Relaxed structures from a DFT study of these cases:
- Mo(CO)6 adsorbed on a full inhibitor layer of hexanethiol (bound by HexSH + OH* → C6H13S* + H2O; 4.5 per nm²) on amorphous Al2O3 with 7.2 OH per nm²
- the reaction [C6H13S]* + Mo(CO)6 → [C6H13S]Mo(CO)5* + CO at a full inhibitor layer of hexanethiol (bound by HexSH + OH* → C6H13S* + H2O; 4.5 per nm²) on amorphous Al2O3 with 7.2 OH per nm²
- the reaction Mo(CO)6 → Mo(CO)5* + CO at a full inhibitor layer of hexanethiol (bound by HexSH + OH* → C6H13S* + H2O; 4.5 per nm²) on amorphous Al2O3 with 7.2 OH per nm²
- Mo(CO)6 adsorbed on a full inhibitor layer of hexanethiol (bound by HexSH + OH* → C6H13S* + H2O; 4.5 per nm²), less one molecule per cell, on amorphous Al2O3 with 7.2 OH per nm²
- the reaction [C6H13S]* + Mo(CO)6 → [C6H13S]Mo(CO)5* + CO at a full inhibitor layer of hexanethiol (bound by HexSH + OH* → C6H13S* + H2O; 4.5 per nm²), less one molecule per cell, on amorphous Al2O3 with 7.2 OH per nm²
- the reaction Mo(CO)6 → Mo(CO)5* + CO at a full inhibitor layer of hexanethiol (bound by HexSH + OH* → C6H13S* + H2O; 4.5 per nm²), less one molecule per cell, on amorphous Al2O3 with 7.2 OH per nm²

They can include metastable forms and reference structures, such as a clean host or a free molecule. Learned potentials proposed many of the starting structures, and made any amorphous part.

A slab (Al36C30H62MoO63S4), relaxed in r2SCAN+rVV10 with the first 52 atoms held:
196
Lattice="10.3634 0 0 -0.0736 10.699 0 0 0 37.5" pbc="T T F"
H 0.559 4.656 6
H 9.607 0.713 6.199
H 5.632 10.403 6.731
O 0.467 5.129 6.829
O 9.748 10.666 6.761
H 9.216 6.821 7.071
O 5.081 10.394 7.52
H 5.85 3.325 7.611
H 1.074 0.032 7.696
O 8.667 6.339 7.703
O 9.895 2.857 7.856
O 7.309 9.059 7.923
O 7.394 1.112 8.008
O 5.21 2.731 8.013
O 2.407 3.369 8.13
Al 9.449 4.684 8.081
Al 1.776 5.05 8.104
O 2.843 6.349 8.106
Al 8.641 10.293 8.097
O 1.708 0.529 8.281
Al 1.059 2.227 8.485
Al 5.694 1.061 8.626
O 7.882 4.029 8.639
O 9.609 8.793 8.656
Al 8.473 2.212 8.85
Al 5.698 9.097 8.78
Al 8.071 7.672 8.858
O 3.776 9.044 9.201
Al 3.864 3.176 9.336
O 0.419 4.942 9.326
O 9.387 0.712 9.424
Al 3.141 7.388 9.432
O 4.031 1.361 9.509
O 6.329 7.542 9.528
Al 2.936 10.63 9.5
O 5.972 10.427 9.972
Al 6.879 4.149 10.114
O 0.801 2.328 10.245
O 5.134 4.168 10.174
Al 10.305 8.272 10.16
O 1.593 7.613 10.329
O 9.011 7.104 10.36
O 7.605 2.534 10.503
O 2.728 4.054 10.619
Al 0.226 0.58 10.739
O 4.096 6.629 10.674
Al 0.954 4.024 10.782
O 1.936 10.629 10.955
O 7.274 5.504 11.122
Al 5.875 6.843 11.183
O 9.971 9.604 11.252
Al 4.009 4.947 11.604
Al 5.896 10.114 11.647
Al 8.896 5.926 11.695
O 10.029 4.503 11.919
Al 1.969 7.22 12.042
Al 8.056 1.868 12.084
O 6.429 8.482 12.183
O 9.749 1.289 12.253
O 6.847 0.66 12.535
O 2.459 5.62 12.555
O 5.218 5.992 12.644
O 4.433 10.517 12.628
O 4.544 3.574 12.743
O 0.291 7.417 12.653
Al 2.575 10.395 12.688
Al 10.091 9.087 12.894
O 2.752 8.512 12.974
O 7.723 3.186 13.198
O 2.34 1.397 13.358
O 8.607 5.943 13.444
O 0.901 10.173 13.555
Al 0.423 1.167 13.755
Al 3.536 2.593 13.824
Al 6.062 3.474 13.761
Al 9.479 4.341 13.789
Al 7.065 8.516 13.922
Al 5.593 0.424 13.968
O 8.84 8.582 14.001
O 0.244 2.892 14.329
Al 2.202 5.294 14.29
Al 5.143 6.23 14.367
Al 9.806 6.94 14.444
O 5.154 2.017 14.499
O 0.491 5.477 14.516
H 1.178 3.237 14.621
Al 2.685 8.185 14.737
O 6.763 10.125 14.745
O 2.607 3.7 14.772
O 6.051 4.789 14.936
O 3.388 6.542 14.882
O 6.187 7.453 14.908
O 9.543 0.836 15.095
O 0.953 7.989 15.29
O 8.685 4.053 15.432
H 0.604 8.794 15.695
S 3.839 9.87 15.668
Al 8.135 0.016 15.799
Al 9.327 2.495 15.946
Al 7.523 5.302 15.921
O 8.765 6.641 15.95
H 2.843 1.263 16.216
O 7.716 1.655 16.428
H 8.538 7.444 16.479
H 1.715 10.613 16.603
C 2.818 0.27 16.672
H 0.684 4.77 16.76
H 7.153 1.949 17.152
S 8.238 9.254 17.453
H 5.395 0.338 17.669
S 0.282 2.585 17.731
H 2.897 4.008 17.707
H 4.694 1.952 17.835
C 0.771 4.364 17.767
S 6.617 5.07 17.921
H 0.232 9.048 17.971
H 10.135 0.036 18.099
C 3.297 0.338 18.113
H 2.427 5.619 18.223
C 4.689 0.937 18.26
C 2.174 4.554 18.323
C 9.793 9.702 18.329
H 0.047 4.888 18.395
H 8.649 6.256 18.52
H 3.204 10.033 18.551
H 2.567 0.948 18.658
C 7.786 5.885 19.077
H 7.259 0.83 19.174
H 6.683 2.488 19.341
H 7.27 6.756 19.483
C 5.188 0.983 19.7
C 6.626 1.486 19.786
H 8.788 4.113 19.783
C 2.301 4.153 19.787
C 9.614 9.533 19.827
H 2.159 3.069 19.886
H 4.457 4.061 19.914
H 9.384 8.487 20.054
H 8.746 10.117 20.147
H 5.051 10.676 20.134
C 8.238 4.966 20.198
H 4.532 1.625 20.302
H 3.786 5.633 20.27
H 1.369 9.456 20.256
H 0.722 0.353 20.393
H 1.48 4.616 20.351
C 3.624 4.557 20.426
C 0.476 9.991 20.606
H 7.359 4.549 20.701
H 9.973 6.142 20.696
O 6.489 8.535 21.102
C 7.183 1.536 21.202
H 8.21 1.91 21.212
C 9.099 5.714 21.209
H 8.535 6.571 21.6
H 7.185 0.544 21.661
H 6.581 2.189 21.839
C 3.665 4.255 21.918
H 1.357 1.726 22.022
H 10.154 4.007 21.995
H 3.549 3.178 22.079
C 0.312 9.77 22.105
H 5.816 4.201 22.216
C 6.29 8.653 22.22
H 0.302 8.692 22.307
H 2.8 4.726 22.399
C 9.577 4.861 22.375
H 5.108 5.799 22.396
H 9.694 10.152 22.413
H 2.374 10.199 22.539
C 4.942 4.735 22.593
H 0.92 6.081 22.816
H 8.711 4.435 22.898
C 1.388 10.451 22.948
C 1.297 1.266 23.011
H 0.326 1.528 23.439
C 0.067 5.655 23.355
H 2.07 1.725 23.63
O 4.713 1.058 23.684
H 4.907 4.591 23.675
H 9.851 6.511 23.722
O 3.031 7.461 23.718
C 5.136 0.013 23.868
C 4.044 7.959 23.887
H 1.361 10.045 23.964
H 1.164 3.983 24.185
Mo 5.865 8.852 24.22
C 0.562 4.827 24.53
C 6.729 7.022 24.588
C 7.674 9.745 24.612
O 7.228 6.018 24.799
O 8.667 10.243 24.875
H 10.087 4.421 25.103
H 1.177 5.42 25.209
C 5.374 9.022 26.207
O 5.088 9.115 27.308

A slab (Al36C30H62MoO63S4), relaxed in r2SCAN+rVV10 with the first 52 atoms held:
196
Lattice="10.3634 0 0 -0.0736 10.699 0 0 0 37.5" pbc="T T F"
H 0.559 4.656 6
H 9.607 0.713 6.199
H 5.632 10.403 6.731
O 0.467 5.129 6.829
O 9.748 10.666 6.761
H 9.216 6.821 7.071
O 5.081 10.394 7.52
H 5.85 3.325 7.611
H 1.074 0.032 7.696
O 8.667 6.339 7.703
O 9.895 2.857 7.856
O 7.309 9.059 7.923
O 7.394 1.112 8.008
O 5.21 2.731 8.013
O 2.407 3.369 8.13
Al 9.449 4.684 8.081
Al 1.776 5.05 8.104
O 2.843 6.349 8.106
Al 8.641 10.293 8.097
O 1.708 0.529 8.281
Al 1.059 2.227 8.485
Al 5.694 1.061 8.626
O 7.882 4.029 8.639
O 9.609 8.793 8.656
Al 8.473 2.212 8.85
Al 5.698 9.097 8.78
Al 8.071 7.672 8.858
O 3.776 9.044 9.201
Al 3.864 3.176 9.336
O 0.419 4.942 9.326
O 9.387 0.712 9.424
Al 3.141 7.388 9.432
O 4.031 1.361 9.509
O 6.329 7.542 9.528
Al 2.936 10.63 9.5
O 5.972 10.427 9.972
Al 6.879 4.149 10.114
O 0.801 2.328 10.245
O 5.134 4.168 10.174
Al 10.305 8.272 10.16
O 1.593 7.613 10.329
O 9.011 7.104 10.36
O 7.605 2.534 10.503
O 2.728 4.054 10.619
Al 0.226 0.58 10.739
O 4.096 6.629 10.674
Al 0.954 4.024 10.782
O 1.936 10.629 10.955
O 7.274 5.504 11.122
Al 5.875 6.843 11.183
O 9.971 9.604 11.252
Al 4.009 4.947 11.604
Al 5.903 10.106 11.648
Al 8.891 5.927 11.692
O 10.03 4.515 11.918
Al 1.983 7.227 12.041
Al 8.055 1.863 12.084
O 9.75 1.291 12.248
O 6.423 8.466 12.203
O 6.857 0.643 12.545
O 2.472 5.627 12.557
O 5.217 6 12.642
O 4.433 10.514 12.613
O 4.547 3.569 12.735
O 0.315 7.437 12.669
Al 2.574 10.41 12.685
Al 10.105 9.105 12.898
O 2.759 8.523 12.972
O 7.718 3.18 13.191
O 2.336 1.412 13.349
O 8.62 5.974 13.444
O 0.908 10.191 13.559
Al 0.413 1.182 13.758
Al 3.535 2.599 13.82
Al 6.061 3.443 13.763
Al 9.49 4.369 13.791
Al 7.096 8.472 13.928
Al 5.584 0.398 13.966
O 8.859 8.6 14.004
O 0.233 2.912 14.324
Al 2.222 5.301 14.293
Al 5.152 6.195 14.365
Al 9.849 6.961 14.439
O 5.144 1.993 14.489
O 0.512 5.485 14.501
H 1.158 3.252 14.628
Al 2.689 8.199 14.73
O 6.739 10.067 14.743
O 2.621 3.708 14.778
O 6.011 4.744 14.933
O 3.416 6.563 14.876
O 6.363 7.283 14.923
O 9.507 0.867 15.074
O 0.979 7.988 15.298
O 8.654 4.125 15.406
S 3.852 9.88 15.647
Al 8.108 0.032 15.774
Al 7.492 5.453 15.825
Al 9.258 2.546 15.915
H 0.629 8.679 15.874
O 8.861 6.681 15.964
H 2.898 1.293 16.183
O 7.64 1.69 16.331
H 8.677 7.474 16.515
C 2.855 0.304 16.645
H 1.746 10.665 16.577
H 0.695 4.772 16.753
H 7.009 2.025 16.977
H 5.418 0.388 17.525
S 8.253 9.32 17.468
S 0.207 2.592 17.705
H 2.864 3.876 17.694
C 0.764 4.349 17.755
S 6.593 5.191 17.847
H 4.759 1.982 17.922
H -0.005 10.487 17.856
C 3.345 0.367 18.081
C 4.756 0.923 18.219
H 2.496 5.506 18.232
C 2.175 4.458 18.315
H 0.064 4.898 18.389
H 8.665 6.276 18.494
H 3.224 10.065 18.527
C 9.577 10.071 18.496
H 2.642 1.006 18.626
H 7.322 1.05 18.894
H 0.392 8.319 18.939
H 9.214 0.215 19.033
C 7.784 5.924 19.034
H 7.305 6.802 19.473
C 10.17 9.076 19.477
C 5.332 0.768 19.621
H 6.639 2.478 19.641
H 8.679 4.072 19.649
C 6.717 1.39 19.741
H 4.379 3.582 19.796
C 2.267 4.022 19.771
H 1.932 2.98 19.86
H 5.313 10.397 19.861
H 9.37 8.535 19.994
H 1.325 10.522 19.956
C 8.192 4.938 20.114
H 3.987 5.204 20.305
H 4.657 1.22 20.359
C 3.653 4.161 20.381
H 1.555 4.615 20.361
C 0.678 9.815 20.487
H 7.295 4.556 20.614
H 9.981 6.025 20.643
H 2.128 8.244 20.702
C 7.441 1.025 21.028
O 5.351 7.638 21.021
H 8.413 1.521 21.095
C 9.122 5.562 21.148
H 0.025 10.425 21.119
H 7.538 10.643 21.079
C 1.544 8.91 21.351
H 3.184 10.275 21.613
H 10.161 3.752 21.659
H 8.601 6.383 21.662
C 3.688 3.718 21.838
H 6.861 1.31 21.909
H 3.371 2.669 21.91
H 5.81 3.287 21.96
H 0.908 8.263 21.966
C 5.668 7.784 22.108
C 9.624 4.558 22.176
C 2.501 9.696 22.246
H 2.946 4.293 22.404
H 5.381 4.929 22.421
C 5.057 3.886 22.478
H 1.304 0.7 22.725
H 8.768 4.081 22.669
H 1.041 5.625 22.727
H 3.126 8.987 22.797
O 9.043 9.15 23.106
C 0.173 5.177 23.226
C 1.808 10.626 23.236
H 5.058 3.588 23.528
C 8.025 8.778 23.466
H 10.015 6.007 23.718
H 1.158 3.333 23.799
H 2.605 0.435 23.875
O 5.22 0.431 23.88
C 5.492 10.042 23.926
H 1.12 10.07 23.878
Mo 6.186 8.115 24.074
C 0.636 4.17 24.27
C 6.951 6.225 24.349
O 7.388 5.196 24.578
C 4.33 7.412 24.622
H 10.146 3.76 24.816
O 3.301 7.001 24.896
H 1.315 4.622 24.995
C 6.649 8.506 26.034
O 6.9 8.734 27.124

A slab (Al36C30H62MoO63S4), relaxed in r2SCAN+rVV10 with the first 52 atoms held:
196
Lattice="10.3634 0 0 -0.0736 10.699 0 0 0 37.5" pbc="T T F"
H 0.559 4.656 6
H 9.607 0.713 6.199
H 5.632 10.403 6.731
O 0.467 5.129 6.829
O 9.748 10.666 6.761
H 9.216 6.821 7.071
O 5.081 10.394 7.52
H 5.85 3.325 7.611
H 1.074 0.032 7.696
O 8.667 6.339 7.703
O 9.895 2.857 7.856
O 7.309 9.059 7.923
O 7.394 1.112 8.008
O 5.21 2.731 8.013
O 2.407 3.369 8.13
Al 9.449 4.684 8.081
Al 1.776 5.05 8.104
O 2.843 6.349 8.106
Al 8.641 10.293 8.097
O 1.708 0.529 8.281
Al 1.059 2.227 8.485
Al 5.694 1.061 8.626
O 7.882 4.029 8.639
O 9.609 8.793 8.656
Al 8.473 2.212 8.85
Al 5.698 9.097 8.78
Al 8.071 7.672 8.858
O 3.776 9.044 9.201
Al 3.864 3.176 9.336
O 0.419 4.942 9.326
O 9.387 0.712 9.424
Al 3.141 7.388 9.432
O 4.031 1.361 9.509
O 6.329 7.542 9.528
Al 2.936 10.63 9.5
O 5.972 10.427 9.972
Al 6.879 4.149 10.114
O 0.801 2.328 10.245
O 5.134 4.168 10.174
Al 10.305 8.272 10.16
O 1.593 7.613 10.329
O 9.011 7.104 10.36
O 7.605 2.534 10.503
O 2.728 4.054 10.619
Al 0.226 0.58 10.739
O 4.096 6.629 10.674
Al 0.954 4.024 10.782
O 1.936 10.629 10.955
O 7.274 5.504 11.122
Al 5.875 6.843 11.183
O 9.971 9.604 11.252
Al 4.009 4.947 11.604
Al 5.896 10.115 11.647
Al 8.896 5.926 11.696
O 10.029 4.503 11.919
Al 1.969 7.22 12.042
Al 8.056 1.869 12.084
O 6.429 8.482 12.182
O 9.749 1.289 12.253
O 6.846 0.662 12.534
O 2.459 5.62 12.555
O 5.218 5.992 12.644
O 4.432 10.517 12.628
O 4.544 3.574 12.744
O 0.29 7.416 12.652
Al 2.575 10.395 12.688
Al 10.091 9.086 12.894
O 2.752 8.512 12.975
O 7.724 3.187 13.199
O 2.34 1.397 13.359
O 8.607 5.943 13.444
O 0.9 10.172 13.555
Al 0.423 1.166 13.755
Al 3.535 2.593 13.824
Al 6.062 3.474 13.761
Al 9.478 4.34 13.79
Al 7.064 8.516 13.92
Al 5.592 0.425 13.967
O 8.839 8.582 14.001
O 0.243 2.891 14.33
Al 2.201 5.293 14.29
Al 5.143 6.23 14.367
Al 9.804 6.939 14.445
O 5.154 2.018 14.5
O 0.49 5.477 14.517
H 1.177 3.236 14.621
Al 2.686 8.184 14.738
O 6.763 10.126 14.741
O 2.605 3.699 14.772
O 6.052 4.789 14.937
O 3.388 6.54 14.882
O 6.184 7.455 14.906
O 9.543 0.834 15.095
O 0.953 7.991 15.29
O 8.686 4.053 15.434
H 0.604 8.802 15.681
S 3.841 9.869 15.668
Al 8.133 0.016 15.796
Al 9.328 2.493 15.945
Al 7.524 5.3 15.923
O 8.763 6.642 15.95
H 2.831 1.253 16.233
O 7.715 1.656 16.423
H 8.532 7.446 16.477
H 1.726 10.591 16.638
C 2.826 0.26 16.688
H 0.683 4.766 16.766
H 7.149 1.95 17.144
S 8.224 9.252 17.45
H 5.418 0.36 17.651
S 0.284 2.577 17.729
H 2.897 4.006 17.711
H 4.7 1.965 17.839
C 0.77 4.357 17.771
S 6.617 5.078 17.923
H 0.222 9.046 17.953
H 10.121 0.032 18.102
C 3.326 0.331 18.123
H 2.423 5.613 18.237
C 4.712 0.947 18.255
C 2.172 4.547 18.33
C 9.783 9.693 18.322
H 0.045 4.877 18.401
H 8.658 6.253 18.513
H 3.253 10.024 18.557
H 2.596 0.929 18.682
H 7.296 0.874 19.146
C 7.795 5.888 19.074
H 6.696 2.518 19.352
H 7.285 6.763 19.48
C 5.226 0.984 19.691
C 6.657 1.506 19.776
C 2.299 4.137 19.791
H 8.788 4.113 19.782
C 9.612 9.509 19.819
H 2.161 3.052 19.882
H 4.456 4.061 19.911
H 9.397 8.457 20.038
H 8.737 10.078 20.147
H 5.107 10.671 20.112
C 8.244 4.97 20.197
H 1.369 9.456 20.239
H 4.565 1.609 20.307
H 3.772 5.621 20.298
H 0.701 0.343 20.39
C 3.62 4.541 20.434
H 1.475 4.592 20.358
C 0.472 9.977 20.596
H 7.363 4.559 20.702
H 9.987 6.134 20.69
O 6.439 8.512 21.076
C 7.223 1.532 21.188
H 8.245 1.92 21.201
C 9.111 5.713 21.204
H 7.243 0.528 21.623
H 8.554 6.576 21.595
H 6.617 2.159 21.847
C 3.668 4.211 21.92
H 1.353 1.709 22.011
H 10.152 3.999 21.992
H 3.566 3.129 22.059
C 0.314 9.744 22.094
H 5.821 4.186 22.202
C 6.255 8.645 22.195
H 0.321 8.665 22.289
H 2.798 4.66 22.413
C 9.583 4.858 22.371
H 5.086 5.765 22.436
H 9.691 10.109 22.405
H 2.372 10.189 22.538
C 4.94 4.693 22.601
H 0.939 6.062 22.81
H 8.714 4.441 22.895
C 1.381 10.435 22.94
C 1.279 1.249 23
C 0.08 5.646 23.35
H 0.3 1.505 23.412
O 4.692 1.057 23.648
H 2.039 1.714 23.63
H 4.916 4.516 23.678
H 9.873 6.509 23.715
C 5.117 0.014 23.835
O 3.024 7.449 23.754
C 4.037 7.954 23.902
H 1.351 10.031 23.957
H 1.161 3.966 24.184
Mo 5.857 8.861 24.199
C 0.566 4.816 24.528
C 6.738 7.038 24.564
C 7.659 9.777 24.572
O 7.244 6.037 24.775
O 8.643 10.297 24.827
H 10.087 4.419 25.099
H 1.186 5.405 25.206
C 5.384 9.046 26.188
O 5.112 9.142 27.293

A slab (Al36C29H62MoO62S4), relaxed in r2SCAN+rVV10 with the first 52 atoms held:
194
Lattice="10.3634 0 0 -0.0736 10.699 0 0 0 37.5" pbc="T T F"
H 0.559 4.656 6
H 9.607 0.713 6.199
H 5.632 10.403 6.731
O 0.467 5.129 6.829
O 9.748 10.666 6.761
H 9.216 6.821 7.071
O 5.081 10.394 7.52
H 5.85 3.325 7.611
H 1.074 0.032 7.696
O 8.667 6.339 7.703
O 9.895 2.857 7.856
O 7.309 9.059 7.923
O 7.394 1.112 8.008
O 5.21 2.731 8.013
O 2.407 3.369 8.13
Al 9.449 4.684 8.081
Al 1.776 5.05 8.104
O 2.843 6.349 8.106
Al 8.641 10.293 8.097
O 1.708 0.529 8.281
Al 1.059 2.227 8.485
Al 5.694 1.061 8.626
O 7.882 4.029 8.639
O 9.609 8.793 8.656
Al 8.473 2.212 8.85
Al 5.698 9.097 8.78
Al 8.071 7.672 8.858
O 3.776 9.044 9.201
Al 3.864 3.176 9.336
O 0.419 4.942 9.326
O 9.387 0.712 9.424
Al 3.141 7.388 9.432
O 4.031 1.361 9.509
O 6.329 7.542 9.528
Al 2.936 10.63 9.5
O 5.972 10.427 9.972
Al 6.879 4.149 10.114
O 0.801 2.328 10.245
O 5.134 4.168 10.174
Al 10.305 8.272 10.16
O 1.593 7.613 10.329
O 9.011 7.104 10.36
O 7.605 2.534 10.503
O 2.728 4.054 10.619
Al 0.226 0.58 10.739
O 4.096 6.629 10.674
Al 0.954 4.024 10.782
O 1.936 10.629 10.955
O 7.274 5.504 11.122
Al 5.875 6.843 11.183
O 9.971 9.604 11.252
Al 4.009 4.947 11.604
Al 5.902 10.116 11.648
Al 8.897 5.928 11.695
O 10.034 4.51 11.916
Al 1.955 7.229 12.048
Al 8.057 1.866 12.082
O 9.755 1.309 12.216
O 6.43 8.479 12.179
O 6.861 0.65 12.544
O 2.472 5.645 12.584
O 4.445 10.514 12.633
O 4.568 3.576 12.732
O 5.212 5.991 12.659
O 0.273 7.413 12.651
Al 2.586 10.396 12.685
Al 10.084 9.089 12.906
O 2.74 8.503 13
O 7.725 3.206 13.173
O 2.363 1.403 13.337
O 8.586 5.927 13.437
O 0.908 10.185 13.525
Al 0.441 1.184 13.697
Al 3.56 2.591 13.806
Al 6.075 3.495 13.756
Al 9.463 4.317 13.776
Al 7.034 8.527 13.93
Al 5.612 0.416 13.99
O 8.813 8.576 14.004
O 0.282 2.899 14.287
Al 2.15 5.301 14.3
Al 5.132 6.239 14.376
Al 9.753 6.929 14.445
O 5.184 2.028 14.495
O 0.443 5.466 14.528
H 1.207 3.248 14.574
O 2.633 3.719 14.724
Al 2.604 8.232 14.767
O 6.805 10.141 14.776
O 9.5 0.883 14.937
O 6.048 7.55 14.897
O 6.06 4.805 14.975
O 3.331 6.553 14.986
O 0.871 7.992 15.26
O 8.679 3.952 15.418
S 3.895 9.853 15.615
Al 8.177 10.663 15.765
Al 9.401 2.433 15.932
O 8.604 6.598 15.907
Al 7.544 5.143 16.01
H 0.494 8.573 15.959
H 3.081 1.244 16.343
O 7.894 1.532 16.596
H 8.556 7.254 16.629
C 3.084 0.251 16.792
H 1.972 10.628 16.865
C 3.843 4.367 17.209
S 9.017 9.217 17.234
H 7.276 1.858 17.258
O 4.061 3.249 17.258
S 0.652 2.385 17.452
C 1.275 5.7 17.469
Mo 3.201 6.306 17.451
H 5.402 1.547 17.664
O 0.151 5.588 17.673
H 5.7 10.518 17.677
C 4.977 7.32 17.753
S 6.889 4.597 18.068
C 2.228 7.932 18.106
O 5.839 7.98 18.114
C 3.737 0.296 18.164
C 5.226 0.612 18.2
H 8.609 0.321 18.733
H 3.181 1.062 18.712
O 1.553 8.688 18.657
H 3.502 10.054 18.692
C 9.224 10.178 18.782
H 10.238 10.576 18.774
C 10.316 2.803 19.089
H 9.983 3.84 19.082
H 8.806 5.701 19.081
H 9.447 2.176 19.302
C 7.753 5.599 19.335
C 3.286 5.861 19.34
H 7.31 6.596 19.336
C 5.755 0.729 19.63
H 6.833 0.933 19.601
H 1.93 3.161 19.843
H 5.163 2.774 19.938
H 9.602 8.463 20.024
H 7.926 9.001 20.029
C 8.963 9.352 20.027
H 1.335 1.536 20.131
C 1.038 2.592 20.132
H 5.575 10.459 20.135
C 5.092 1.818 20.47
O 3.359 5.57 20.455
H 4.025 1.606 20.586
H 8.037 3.942 20.67
C 7.586 4.941 20.695
H 6.52 4.795 20.903
H 10.27 10.572 21.225
H 8.659 0.367 21.271
C 9.243 10.188 21.275
C 0.612 2.999 21.535
H 0.361 4.067 21.545
H 9.273 5.959 21.565
C 5.725 1.94 21.849
H 6.787 2.19 21.774
H 10.059 2.462 21.813
C 8.22 5.766 21.807
H 7.736 6.749 21.852
H 2.61 3.256 22.281
H 5.647 0.999 22.4
H 5.245 2.718 22.446
H 9.693 8.51 22.527
H 1.946 1.654 22.553
C 1.695 2.723 22.569
C 9.07 9.409 22.573
H 8.033 9.059 22.653
H 8.618 4.109 23.12
C 8.13 5.09 23.169
H 8.519 1.394 23.342
H 7.077 4.894 23.409
H 0.08 10.607 23.718
C 9.429 10.206 23.827
C 1.296 3.126 23.981
H 1.058 4.196 23.995
H 9.806 6.119 24.033
C 8.532 0.642 24.133
H 7.512 0.263 24.24
H 0.371 2.605 24.254
C 8.761 5.907 24.289
H 8.262 6.88 24.352
H 9.461 9.524 24.682
H 3.304 3.354 24.765
H 2.608 1.757 25.031
C 2.379 2.825 25.008
H 8.796 1.151 25.062
H 9.21 4.239 25.597
C 8.694 5.202 25.637
H 7.659 5.009 25.926
H 2.078 3.124 26.013
H 9.156 5.796 26.428
